Relaxed structures from a DFT study of these cases:
- Mg on Ga's site with added H near the interface of amorphous Al2O3 on amorphous InGa3Zn2O8
- Mg on Ga's site near the interface of amorphous Al2O3 on amorphous InGa3Zn2O8

They can include metastable forms and reference structures, such as a clean host or a free molecule. Learned potentials proposed many of the starting structures, and made any amorphous part.

A periodic cell (Al52Ga29HIn10MgO158Zn20), relaxed in r2SCAN:
271
Lattice="11 0 0 0 11 0 0 0 25.3497" pbc="T T T"
Ga 8.361 3.882 0.227
O 7.873 9.364 0.24
O 0.285 9.896 0.294
In 2.508 3.891 0.435
Zn 7.568 0.311 0.693
Zn 3.604 0.665 0.669
O 5.626 7.197 0.78
Ga 5.541 5.22 0.935
Ga 9.592 9.069 0.936
Ga 3.426 7.33 0.998
O 5.796 3.162 1.202
O 8.953 5.436 1.162
O 3.687 5.461 1.153
In 10.98 6.173 1.244
O 1.509 7.711 1.193
O 8.972 2.794 1.615
O 2.994 2.277 1.669
Zn 10.914 2.863 1.689
O 3.295 10.102 1.732
O 0.381 0.986 1.755
Zn 1.453 9.669 1.904
O 6.276 0.3 2.154
O 9.002 10.532 2.157
O 0.797 4.446 2.313
O 9.872 7.772 2.336
Ga 6.039 2.042 2.596
O 6.022 5.467 2.769
Zn 8.313 6.377 2.773
O 3.921 7.817 2.771
Ga 10.335 0.351 3.138
O 7.268 7.968 3.114
Zn 8.642 3.651 3.266
Ga 5.623 7.25 3.252
Ga 2.816 1.973 3.444
Ga 3.858 9.847 3.452
In 7.305 9.983 3.458
O 0.391 9.797 3.611
O 4.651 2.484 3.841
Zn 4.775 4.524 3.848
O 7.286 2.363 3.931
O 0.973 6.702 3.866
Ga 10.717 8.036 3.975
O 2.85 0.313 4.139
Ga 1.285 4.797 4.063
O 10.035 1.771 4.302
O 8.727 5.199 4.3
Zn 2.818 7.114 4.328
O 5.433 9.784 4.4
O 1.758 2.921 4.565
O 3.128 5.179 4.638
O 8.591 10.61 5.011
O 5.17 7.196 5.104
O 2.977 8.891 5.052
Ga 8.343 1.474 5.213
Zn 1.608 10.303 5.152
Ga 5.502 2.426 5.533
O 5.927 4.221 5.548
O 10.046 7.943 5.654
Zn 10.714 2.902 5.842
O 0.549 4.68 5.808
Ga 4.668 8.814 5.939
O 6.695 1.19 6.179
In 7.837 4.955 6.216
Zn 4.826 5.795 6.322
O 8.793 2.832 6.482
In 2.449 3.808 6.513
Zn 10.792 6.283 6.643
O 4.065 2.379 6.707
In 9.148 9.501 6.739
O 0.57 10.21 6.722
O 4.619 10.422 6.977
Ga 6.397 10.8 7.347
O 0.937 2.446 7.434
O 7.106 9.122 7.364
O 9.241 5.653 7.503
O 6.355 5.948 7.536
O 1.413 6.996 7.484
O 3.681 5.03 7.681
Zn 1.383 0.574 7.787
O 4.269 8.045 7.756
Ga 0.875 8.664 7.821
O 8.845 0.219 8.099
Ga 4.432 1.836 8.415
In 8.054 2.198 8.46
O 10.137 8.778 8.496
Ga 3.801 9.76 8.541
O 6.105 1.047 8.745
Zn 2.973 6.637 8.734
O 3.113 0.654 8.814
In 6.189 7.662 8.772
Ga 5.428 4.751 8.866
O 7.117 3.95 9.015
O 2.036 9.426 8.982
Ga 0.36 2.742 9.215
Zn 8.795 5.144 9.3
O 9.64 3.206 9.547
O 4.487 3.203 9.629
O 0.257 0.838 9.671
O 1.629 3.926 9.793
O 4.888 6.233 9.821
Ga 9.58 10.931 9.821
O 7.846 7.19 9.928
O 5.273 9.648 9.875
Ga 9.556 7.855 9.979
O 10.211 6.207 10.347
Zn 1.952 10.991 10.365
Zn 6.316 0.427 10.642
O 8.212 1.035 10.575
O 2.249 6.931 10.679
H 4.701 9.437 10.655
Ga 3.074 3.266 10.813
O 9.764 9.468 10.999
In 0.883 5.387 11.234
O 3.095 9.795 11.378
O 2.392 1.669 11.469
In 9.148 2.654 11.687
Mg 4.273 6.395 11.693
Zn 7.684 6.355 11.782
O 3.357 4.58 12.032
Ga 2.219 8.31 11.977
O 5.255 1.1 12.088
O 0.013 3.543 12.067
O 8.167 4.511 12.119
O 5.998 7.142 12.286
Zn 3.631 0.216 12.607
O 10.241 1.074 12.799
Ga 1.017 1.563 12.768
Ga 9.832 9.116 12.875
O 8.48 7.87 12.994
O 0.606 8.359 12.995
O 3.392 7.502 13.108
O 0.696 5.666 13.329
Ga 6.148 1.936 13.435
O 1.91 0.06 13.503
Ga 6.682 8.313 13.504
O 7.997 2.164 13.609
O 5.951 3.747 13.668
Zn 4.051 4.202 13.738
Al 0.157 4.086 13.847
Al 7.812 4.137 13.817
O 6.544 10.114 13.769
O 1.353 2.784 14.044
Al 0.742 7.1 14.292
O 9.713 10.06 14.454
Ga 9.431 0.97 14.582
O 9.527 4.056 14.574
O 7.488 5.644 14.781
Al 3.718 7.549 14.858
O 4.182 5.738 15.038
O 5.495 1.412 15.131
O 5.772 7.655 15.097
O 3.384 9.369 15.134
Al 2.006 10.506 15.151
O 10.345 7.324 15.316
Al 6.465 10.894 15.318
O 2.071 6.862 15.377
O 3.284 3.466 15.524
Al 5.867 5.831 15.614
Al 8.784 6.536 15.698
Al 1.502 2.537 15.819
O 8.059 0.424 15.906
O 10.546 1.933 15.88
O 0.821 4.314 15.877
Al 2.532 5.169 15.876
Al 9.971 9.026 15.951
O 2.321 0.978 16.058
O 8.293 8.251 16.103
O 0.696 9.69 16.059
Al 4.794 2.754 16.176
Al 9.857 3.613 16.369
O 5.843 4.166 16.479
O 5.765 9.849 16.528
Al 6.614 8.25 16.726
Al 4.099 9.409 16.764
O 9.04 5.232 16.916
O 8.152 2.92 16.951
O 4.102 7.692 17.034
O 6.725 6.406 17.177
Al 7.369 4.473 17.349
Al 8.039 1.26 17.472
O 2.646 5.321 17.625
O 4.377 1.992 17.674
O 2.954 10.237 17.695
O 1.616 2.6 17.777
Al 1.2 9.658 17.788
Al 2.755 1.066 17.925
Al 2.928 7.002 18.149
O 10.264 9.153 18.125
O 10.397 3.512 18.197
O 6.614 0.664 18.333
O 1.475 7.994 18.255
Al 1.268 4.367 18.356
O 9.432 0.855 18.491
Al 10.997 1.843 18.538
O 6.92 8.58 18.459
O 0.969 0.251 18.593
O 0.205 5.768 18.608
Al 7.328 6.878 18.921
Al 9.542 5.096 18.952
Al 10.828 7.476 18.965
O 7.594 4.815 19.078
O 9.073 6.903 19.093
Al 5.215 1.603 19.216
Al 6.462 10.109 19.369
Al 9.532 10.284 19.352
O 3.475 0.985 19.686
O 4.818 9.39 19.671
O 3.54 6.828 19.78
O 6.045 2.954 20.135
O 1.971 4.266 20.079
O 6.048 6.478 20.092
O 8.036 10.097 20.234
O 0.548 1.932 20.256
Al 1.066 0.184 20.481
Al 6.239 4.739 20.519
O 5.801 0.504 20.627
Al 4.989 7.86 20.642
O 2.189 9.773 20.603
O 9.865 4.728 20.676
O 0.262 7.533 20.69
Al 3.864 10.514 20.675
Al 3.024 5.522 20.824
O 10.517 10.359 20.782
Al 1.393 3.053 21.254
O 4.455 4.64 21.407
Al 6.652 1.858 21.479
Al 0.119 5.856 21.532
Al 1.813 8.172 21.536
O 6.323 8.589 21.658
O 1.875 6.268 21.931
O 3.673 8.199 21.898
Al 7.691 9.575 21.896
O 8.335 2.358 21.976
O 7.272 4.9 22.034
Al 8.962 4.231 22.149
O 1.092 0.43 22.281
O 2.772 2.47 22.266
O 0.485 3.991 22.4
O 4.004 10.941 22.488
Al 10.712 10.192 22.595
Al 4.213 3.422 22.673
O 9.184 9.064 22.724
O 5.707 2.485 22.849
O 9.859 6.046 22.775
O 7.194 0.099 22.866
Al 2.571 0.839 23.047
O 0.905 8.849 23.046
Al 8.525 1.358 23.457
Al 6.655 5.776 23.453
O 5.079 6.395 23.5
Al 4.292 7.92 23.494
Al 5.465 10.799 23.526
Al 9.319 7.484 23.557
O 10.028 0.479 23.887
O 9.32 3.776 23.948
Al 0.086 3.975 24.076
O 7.655 7.115 24.064
O 5.451 9.149 24.179
O 4.104 3.499 24.438
O 2.958 8.024 24.646
O 2.158 0.556 24.701
Al 5.758 2.596 24.765
O 6.696 4.578 24.83
Al 1.129 8.394 24.783
O 5.174 0.869 24.896
O 7.589 1.919 24.867
O 0.975 5.172 24.999
O 10.341 7.704 24.997
O 0.556 2.601 25.089
Al 6.649 8.197 25.088
Al 0.451 0.752 25.232

A periodic cell (Al52Ga29HIn10MgO158Zn20), relaxed in r2SCAN:
271
Lattice="11 0 0 0 11 0 0 0 25.3497" pbc="T T T"
Ga 8.361 3.893 0.236
O 7.872 9.368 0.225
O 0.283 9.9 0.285
In 2.507 3.893 0.441
Zn 7.58 0.325 0.709
Zn 3.607 0.655 0.677
O 5.615 7.186 0.746
Ga 9.588 9.073 0.931
Ga 5.535 5.221 0.962
Ga 3.429 7.333 1.005
O 5.791 3.17 1.212
O 3.68 5.462 1.153
O 8.951 5.45 1.153
In 10.979 6.179 1.239
O 1.508 7.718 1.19
O 8.965 2.801 1.618
O 2.992 2.27 1.665
Zn 10.908 2.859 1.697
O 3.296 10.078 1.718
O 0.36 0.98 1.768
Zn 1.444 9.69 1.904
O 8.987 10.538 2.138
O 6.269 0.314 2.155
O 0.793 4.449 2.302
O 9.864 7.775 2.326
Ga 6.021 2.051 2.612
O 6 5.476 2.799
Zn 8.301 6.357 2.779
O 3.922 7.801 2.78
O 7.264 7.959 3.114
Ga 10.293 0.357 3.162
Zn 8.668 3.599 3.31
Ga 5.617 7.258 3.314
Ga 2.81 1.978 3.443
Ga 3.849 9.825 3.446
In 7.288 9.982 3.453
O 0.377 9.808 3.601
O 4.636 2.489 3.859
Zn 4.781 4.526 3.909
O 0.965 6.705 3.862
O 7.254 2.366 3.959
Ga 10.713 8.046 3.958
O 2.852 0.308 4.112
Ga 1.27 4.796 4.056
O 9.976 1.825 4.279
O 8.702 5.181 4.311
Zn 2.811 7.111 4.352
O 5.425 9.747 4.381
O 1.734 2.919 4.551
O 3.106 5.175 4.662
O 8.649 10.624 4.94
O 5.143 7.188 5.143
O 2.974 8.891 5.052
Zn 1.613 10.305 5.13
Ga 8.289 1.455 5.245
Ga 5.481 2.375 5.562
O 5.891 4.191 5.614
O 10.028 7.954 5.631
Zn 10.681 2.897 5.83
O 0.514 4.677 5.794
Ga 4.674 8.834 5.975
O 6.647 1.096 6.178
In 7.796 4.947 6.224
Zn 4.812 5.815 6.391
O 8.754 2.809 6.511
In 2.428 3.83 6.503
Zn 10.733 6.282 6.594
O 4.01 2.383 6.707
In 9.046 9.473 6.689
O 0.553 10.272 6.685
O 4.552 10.418 7
O 7.021 9.059 7.173
O 0.919 2.438 7.401
O 1.324 7.033 7.435
O 9.203 5.66 7.499
Ga 6.333 10.745 7.497
O 6.338 5.958 7.596
Zn 1.49 0.587 7.708
O 3.626 5.058 7.72
Ga 0.834 8.724 7.749
O 4.219 8.003 7.784
O 8.685 0.152 8.099
Ga 4.396 1.868 8.421
In 7.992 2.189 8.478
O 10.096 8.822 8.463
Zn 2.873 6.693 8.62
O 6.078 1.163 8.739
Ga 3.849 9.738 8.653
In 6.165 7.729 8.816
O 3.093 0.681 8.855
Ga 5.441 4.773 8.92
O 2.027 9.416 8.922
O 7.11 3.96 9.087
Ga 0.303 2.69 9.162
Zn 8.748 5.135 9.287
O 9.603 3.186 9.548
O 0.181 0.812 9.622
O 4.432 3.242 9.639
O 5.523 9.703 9.561
O 1.551 3.879 9.789
Ga 9.521 10.899 9.783
O 4.992 6.223 9.94
Ga 9.558 7.863 9.933
O 7.838 7.233 9.973
O 10.168 6.201 10.316
Zn 1.83 10.946 10.306
Zn 6.252 0.237 10.588
O 8.173 0.989 10.585
O 2.195 6.863 10.672
Ga 2.994 3.193 10.78
O 9.81 9.453 10.989
In 0.772 5.316 11.21
O 3.008 9.794 11.293
O 2.33 1.614 11.447
Mg 3.927 6.187 11.503
In 9.101 2.615 11.671
Zn 7.757 6.415 11.789
Ga 2.244 8.301 11.933
O 5.267 1.033 12.074
O 10.944 3.51 12.094
O 3.238 4.461 12.065
O 8.148 4.553 12.129
O 6.123 7.573 12.289
Zn 3.607 0.187 12.496
H 5.165 7.668 12.499
O 10.23 1.017 12.806
Ga 1.002 1.517 12.778
Ga 9.928 9.163 12.855
O 3.584 7.5 12.976
O 8.601 7.856 13.039
O 0.673 8.346 13.003
O 0.635 5.657 13.302
Ga 6.164 1.864 13.414
O 1.923 0.032 13.496
O 8.009 2.162 13.611
O 5.955 3.696 13.64
Zn 4.077 4.144 13.723
Ga 6.949 8.468 13.697
Al 7.804 4.123 13.813
Al 0.144 4.066 13.859
O 6.702 10.244 13.86
O 1.347 2.762 14.031
Al 0.714 7.075 14.283
O 9.738 10.04 14.469
Ga 9.444 0.955 14.594
O 9.514 4.057 14.594
O 7.487 5.654 14.76
Al 3.769 7.541 14.788
O 4.231 5.739 14.986
O 5.813 7.68 15.079
O 3.415 9.34 15.095
Al 2.041 10.498 15.141
O 5.535 1.439 15.162
O 2.124 6.849 15.257
O 10.373 7.31 15.369
Al 6.511 10.962 15.421
O 3.304 3.472 15.511
Al 5.888 5.844 15.621
Al 8.798 6.52 15.692
Al 1.513 2.535 15.806
O 0.842 4.326 15.835
Al 2.555 5.17 15.839
O 10.562 1.939 15.886
O 8.126 0.431 15.972
O 2.345 0.98 16.043
O 8.284 8.252 16.049
Al 9.999 9.024 15.98
O 0.732 9.682 16.05
Al 4.813 2.77 16.18
Al 9.851 3.605 16.376
O 5.857 4.185 16.48
O 5.78 9.847 16.543
Al 4.116 9.387 16.737
Al 6.627 8.25 16.75
O 9.041 5.231 16.918
O 8.156 2.926 16.98
O 4.129 7.674 17.02
O 6.741 6.417 17.18
Al 7.374 4.479 17.367
Al 8.071 1.277 17.525
O 2.654 5.335 17.589
O 4.394 2.007 17.676
O 2.979 10.234 17.66
O 1.637 2.609 17.761
Al 1.231 9.663 17.775
Al 2.778 1.067 17.912
Al 2.951 7.003 18.145
O 10.269 9.158 18.091
O 10.418 3.516 18.189
O 1.494 7.995 18.235
O 6.627 0.662 18.334
Al 1.29 4.373 18.346
O 9.466 0.87 18.522
Al 0.028 1.849 18.534
O 6.955 8.581 18.47
O 0.998 0.253 18.578
O 0.22 5.77 18.585
Al 7.348 6.875 18.94
Al 9.562 5.099 18.951
Al 10.851 7.474 18.954
O 7.608 4.829 19.088
O 9.095 6.909 19.085
Al 5.227 1.604 19.219
Al 9.553 10.283 19.35
Al 6.474 10.104 19.39
O 3.49 0.977 19.672
O 4.824 9.385 19.656
O 3.552 6.823 19.775
O 6.066 2.949 20.134
O 1.981 4.274 20.07
O 6.056 6.478 20.096
O 0.576 1.933 20.247
O 8.059 10.118 20.234
Al 1.089 0.184 20.476
Al 6.242 4.736 20.533
O 5.806 0.5 20.625
Al 5.001 7.864 20.643
O 2.206 9.771 20.589
O 9.882 4.73 20.672
O 0.284 7.529 20.676
Al 3.881 10.511 20.674
Al 3.036 5.523 20.826
O 10.547 10.345 20.771
Al 1.404 3.06 21.253
O 4.462 4.628 21.395
Al 6.665 1.85 21.489
Al 0.133 5.858 21.537
Al 1.826 8.178 21.536
O 6.344 8.614 21.621
O 1.889 6.27 21.932
O 3.685 8.209 21.892
Al 7.708 9.593 21.897
O 8.348 2.363 21.974
O 7.282 4.901 22.037
Al 8.973 4.238 22.15
O 1.106 0.431 22.273
O 2.78 2.473 22.261
O 0.492 3.994 22.4
O 4.011 10.947 22.484
Al 10.726 10.197 22.593
Al 4.22 3.423 22.676
O 9.196 9.07 22.718
O 5.714 2.49 22.849
O 9.862 6.052 22.764
O 7.198 0.116 22.857
O 0.916 8.851 23.04
Al 2.579 0.843 23.051
O 5.083 6.393 23.446
Al 8.537 1.375 23.464
Al 6.658 5.771 23.459
Al 4.292 7.913 23.494
Al 5.469 10.804 23.529
Al 9.321 7.488 23.553
O 10.036 0.487 23.878
O 9.323 3.779 23.948
Al 0.09 3.97 24.079
O 7.656 7.118 24.053
O 5.459 9.146 24.159
O 4.104 3.5 24.437
O 2.96 8.018 24.642
O 2.158 0.558 24.701
Al 5.759 2.603 24.774
O 6.692 4.578 24.837
Al 1.134 8.396 24.784
O 5.171 0.874 24.893
O 7.59 1.923 24.869
O 0.975 5.173 24.994
O 10.345 7.707 24.987
O 0.555 2.599 25.094
Al 6.651 8.197 25.084
Al 0.451 0.753 25.242

A periodic cell (Al52Ga29HIn10MgO158Zn20), relaxed in r2SCAN:
271
Lattice="11 0 0 0 11 0 0 0 25.3497" pbc="T T T"
Ga 8.357 3.895 0.233
O 7.866 9.367 0.222
O 0.273 9.896 0.279
In 2.503 3.896 0.439
Zn 7.57 0.32 0.711
Zn 3.595 0.672 0.675
O 5.619 7.19 0.754
Ga 9.58 9.074 0.932
Ga 5.536 5.226 0.954
Ga 3.416 7.333 1
O 5.784 3.176 1.207
O 3.679 5.465 1.151
O 8.941 5.451 1.165
In 10.973 6.177 1.246
O 1.499 7.718 1.19
O 8.966 2.808 1.615
O 2.982 2.281 1.674
Zn 10.912 2.853 1.7
O 3.281 10.097 1.716
O 0.351 0.972 1.762
Zn 1.432 9.7 1.898
O 8.978 10.538 2.137
O 6.269 0.325 2.168
O 0.785 4.447 2.316
O 9.863 7.779 2.331
Ga 6.033 2.067 2.61
O 6.01 5.488 2.789
Zn 8.299 6.386 2.781
O 3.916 7.817 2.766
O 7.258 7.982 3.119
Ga 10.284 0.356 3.16
Zn 8.673 3.657 3.283
Ga 5.613 7.272 3.288
Ga 3.837 9.845 3.438
Ga 2.817 1.992 3.454
In 7.283 9.999 3.475
O 0.371 9.811 3.598
O 7.277 2.408 3.938
O 4.646 2.506 3.859
Zn 4.787 4.543 3.895
O 0.967 6.702 3.864
Ga 10.719 8.045 3.962
O 2.843 0.323 4.121
Ga 1.272 4.798 4.067
O 10.01 1.841 4.273
O 8.729 5.217 4.315
Zn 2.818 7.112 4.33
O 5.407 9.769 4.386
O 1.742 2.925 4.572
O 3.113 5.176 4.653
O 8.672 10.659 4.929
O 2.939 8.902 5.031
O 5.119 7.209 5.118
Zn 1.589 10.327 5.129
Ga 8.322 1.503 5.215
Ga 5.502 2.42 5.555
O 5.929 4.225 5.596
O 10.058 7.965 5.645
Zn 10.73 2.884 5.839
O 0.534 4.684 5.819
Ga 4.615 8.848 5.954
O 6.677 1.132 6.137
In 7.845 4.972 6.231
Zn 4.841 5.826 6.364
O 8.781 2.845 6.503
In 2.456 3.84 6.515
Zn 10.782 6.304 6.614
O 4.052 2.404 6.716
In 9.154 9.553 6.695
O 0.544 10.256 6.695
O 4.557 10.442 6.985
O 7.113 9.14 7.184
O 0.961 2.426 7.422
Ga 6.333 10.785 7.405
O 9.237 5.713 7.534
O 1.382 7.004 7.503
O 6.381 5.992 7.565
O 3.684 5.058 7.704
O 4.232 8.043 7.74
Zn 1.51 0.555 7.752
Ga 0.881 8.697 7.769
O 8.836 0.216 8.102
Ga 4.441 1.907 8.437
In 8.032 2.198 8.473
O 10.137 8.781 8.463
O 6.123 1.155 8.707
Zn 2.974 6.677 8.704
In 6.205 7.778 8.703
Ga 3.879 9.77 8.66
O 3.148 0.72 8.879
Ga 5.457 4.819 8.909
O 2.045 9.516 8.879
O 7.133 3.987 9.049
Ga 0.363 2.719 9.185
Zn 8.81 5.077 9.275
O 9.646 3.2 9.545
O 5.517 9.681 9.603
O 0.237 0.859 9.69
O 4.488 3.278 9.651
O 1.592 3.939 9.796
Ga 9.574 10.948 9.814
O 4.919 6.307 9.851
Ga 9.506 7.912 9.928
O 7.756 7.401 10.069
Zn 1.896 0.013 10.34
O 10.027 6.235 10.51
Zn 6.279 0.237 10.563
O 8.195 1.013 10.581
O 2.19 6.916 10.675
Ga 3.053 3.285 10.804
O 9.816 9.486 10.996
In 0.82 5.381 11.226
O 3.009 9.802 11.298
H 6.352 7.593 11.391
O 2.4 1.69 11.477
In 9.155 2.592 11.689
Mg 4.192 6.373 11.652
Zn 8.196 6.316 11.822
O 3.342 4.583 12.046
Ga 2.216 8.32 11.957
O 5.297 1.028 12.051
O 10.986 3.543 12.077
O 8.177 4.452 12.147
O 6.076 7.221 12.247
Zn 3.649 0.173 12.505
O 10.27 1.036 12.816
Ga 1.048 1.535 12.778
Ga 9.902 9.171 12.862
O 8.559 7.867 13.015
O 0.628 8.358 13.018
O 3.439 7.521 13.064
O 0.633 5.671 13.324
Ga 6.161 1.871 13.399
O 1.952 0.044 13.495
O 8.009 2.122 13.624
Ga 6.815 8.334 13.6
O 5.958 3.689 13.666
Zn 4.064 4.156 13.728
Al 7.808 4.08 13.839
O 6.635 10.12 13.795
Al 0.148 4.072 13.852
O 1.349 2.775 14.045
Al 0.728 7.091 14.305
O 9.718 10.044 14.469
Ga 9.445 0.955 14.6
O 9.524 4.023 14.594
O 7.498 5.634 14.757
Al 3.73 7.538 14.819
O 4.207 5.727 15.008
O 5.518 1.389 15.125
O 5.798 7.632 15.053
O 3.402 9.343 15.128
Al 2.034 10.494 15.141
O 2.095 6.841 15.338
Al 6.497 10.893 15.344
O 10.354 7.305 15.359
O 3.303 3.453 15.514
Al 5.88 5.807 15.611
Al 8.786 6.515 15.717
Al 1.51 2.526 15.818
O 8.09 0.403 15.938
O 10.562 1.918 15.897
O 0.837 4.308 15.87
Al 2.55 5.154 15.862
Al 9.981 9.016 15.977
O 0.717 9.677 16.046
O 2.336 0.969 16.051
O 8.279 8.239 16.074
Al 4.812 2.73 16.161
Al 9.859 3.589 16.381
O 5.858 4.149 16.468
O 5.778 9.822 16.518
Al 6.614 8.229 16.739
Al 4.112 9.388 16.758
O 9.036 5.207 16.92
O 8.155 2.898 16.968
O 4.137 7.67 17.029
O 6.734 6.393 17.165
Al 7.371 4.447 17.363
Al 8.049 1.242 17.498
O 2.662 5.314 17.611
O 4.393 1.98 17.666
O 2.97 10.226 17.681
O 1.631 2.593 17.771
Al 1.22 9.651 17.773
Al 2.77 1.056 17.919
Al 2.947 6.992 18.143
O 10.264 9.143 18.094
O 10.408 3.498 18.196
O 1.488 7.983 18.234
O 6.616 0.639 18.334
Al 1.282 4.359 18.348
O 9.447 0.846 18.502
Al 0.012 1.83 18.533
O 6.931 8.56 18.464
O 0.982 0.239 18.582
O 0.212 5.756 18.584
Al 7.336 6.857 18.931
Al 10.843 7.461 18.95
Al 9.554 5.085 18.95
O 7.597 4.811 19.083
O 9.084 6.893 19.077
Al 5.222 1.587 19.215
Al 9.543 10.268 19.347
Al 6.466 10.087 19.385
O 3.484 0.973 19.676
O 4.814 9.376 19.658
O 3.542 6.817 19.778
O 6.055 2.937 20.132
O 1.968 4.263 20.075
O 6.045 6.463 20.09
O 0.56 1.921 20.249
O 8.048 10.095 20.231
Al 1.075 0.173 20.477
Al 6.232 4.724 20.529
O 5.8 0.488 20.627
Al 4.99 7.851 20.64
O 2.196 9.765 20.594
O 9.872 4.722 20.672
O 0.275 7.52 20.673
Al 3.872 10.504 20.676
Al 3.025 5.514 20.825
O 10.532 10.338 20.772
Al 1.39 3.049 21.253
O 4.453 4.622 21.396
Al 6.655 1.841 21.487
Al 0.124 5.851 21.534
Al 1.817 8.168 21.534
O 6.334 8.595 21.625
O 1.879 6.263 21.932
O 3.676 8.201 21.892
Al 7.695 9.58 21.896
O 8.337 2.356 21.977
O 7.272 4.894 22.034
Al 8.963 4.231 22.15
O 1.094 0.422 22.275
O 2.768 2.465 22.261
O 0.482 3.987 22.402
O 4.002 10.941 22.486
Al 10.713 10.189 22.593
Al 4.209 3.413 22.674
O 9.185 9.065 22.72
O 5.704 2.48 22.848
O 9.855 6.048 22.764
O 7.189 0.106 22.857
Al 2.567 0.835 23.049
O 0.904 8.842 23.038
Al 8.524 1.364 23.464
Al 6.651 5.77 23.453
O 5.075 6.39 23.46
Al 4.285 7.912 23.492
Al 5.46 10.803 23.531
Al 9.315 7.483 23.554
O 10.026 0.482 23.878
O 9.316 3.781 23.95
Al 0.082 3.969 24.081
O 7.649 7.115 24.052
O 5.45 9.145 24.16
O 4.096 3.496 24.436
O 2.951 8.018 24.64
O 2.148 0.558 24.701
Al 5.754 2.601 24.772
O 6.689 4.578 24.832
Al 1.123 8.391 24.783
O 5.165 0.872 24.898
O 7.582 1.918 24.87
O 0.967 5.171 24.999
O 10.335 7.701 24.992
O 0.549 2.598 25.094
Al 6.646 8.196 25.08
Al 0.44 0.752 25.237
